Relaxed structures from a DFT study of gaseous BF3(NHMe2); name: (dimethylamine)trifluoroboron

They can include metastable forms and fragments. An ion may have rearranged or come apart. Learned potentials proposed many of the starting structures.

The neutral form of BF3(NHMe2) (1 B, 2 C, 3 F, 7 H and 1 N atoms, singlet), relaxed in ωB97X-D3(BJ):
14
pbc="F F F"
B -1.444 -0.454 0.239
F -1.208 -1.696 -0.315
F -2.332 0.316 -0.487
F -1.738 -0.495 1.587
C 0.414 0.574 -1.26
N 0.001 0.363 0.145
C 1.056 -0.301 0.941
H 0.57 -0.408 -1.723
H 1.345 1.16 -1.304
H -0.39 1.095 -1.792
H -0.199 1.27 0.564
H 0.709 -0.405 1.976
H 1.226 -1.3 0.52
H 1.989 0.282 0.907

The cation of BF3(NHMe2) (1 B, 2 C, 3 F, 7 H and 1 N atoms, charge +1, doublet), relaxed in ωB97X-D3(BJ):
14
pbc="F F F"
B -3.362 -0.478 0.122
F -4.236 -0.631 -0.832
F -3.669 -0.504 1.392
F -2.07 -0.281 -0.212
C 1.465 0.314 -1.304
N 0.806 0.105 -0.049
C 1.474 0.102 1.219
H 1.587 -0.674 -1.795
H 2.455 0.763 -1.15
H 0.829 0.929 -1.959
H -0.208 -0.042 -0.062
H 0.905 -0.493 1.946
H 2.506 -0.26 1.102
H 1.518 1.151 1.583

The neutral form of BF2(NHMe2) (1 B, 2 C, 2 F, 7 H and 1 N atoms, doublet), relaxed in ωB97X-D3(BJ):
13
pbc="F F F"
B -1.394 -0.468 -0.729
F -2.308 -0.896 0.212
F -1.87 0.531 -1.554
C 0.401 -0.74 1.112
N -0.154 0.206 0.12
C 0.889 0.739 -0.784
H -0.405 -1.07 1.779
H 1.207 -0.263 1.689
H 0.79 -1.612 0.57
H -0.571 0.992 0.625
H 0.429 1.457 -1.473
H 1.69 1.222 -0.204
H 1.296 -0.099 -1.365

The cation of BF2(NHMe2) (1 B, 2 C, 2 F, 7 H and 1 N atoms, charge +1, singlet), relaxed in ωB97X-D3(BJ):
13
pbc="F F F"
B -1.453 -0.232 -0.488
F -2.587 -0.028 0.108
F -1.302 -0.869 -1.608
C 0.419 -0.845 1.007
N -0.189 0.289 0.209
C 0.8 0.894 -0.751
H -0.325 -1.219 1.724
H 1.298 -0.464 1.541
H 0.715 -1.639 0.309
H -0.474 1.009 0.877
H 0.318 1.718 -1.293
H 1.658 1.269 -0.179
H 1.121 0.117 -1.455

The anion of BF2(NHMe2) (1 B, 2 C, 2 F, 7 H and 1 N atoms, charge -1, singlet), relaxed in ωB97X-D3(BJ):
13
pbc="F F F"
B 1.575 0.982 -1.946
F 1.655 1.78 -3.079
F 2.841 0.429 -1.791
C -0.393 0.556 1.484
N -0.902 0.135 0.195
C -0.924 -1.309 0.069
H -0.279 1.652 1.496
H 0.599 0.116 1.735
H -1.097 0.277 2.292
H -0.26 0.502 -0.533
H -1.195 -1.583 -0.964
H 0.057 -1.788 0.292
H -1.676 -1.751 0.75
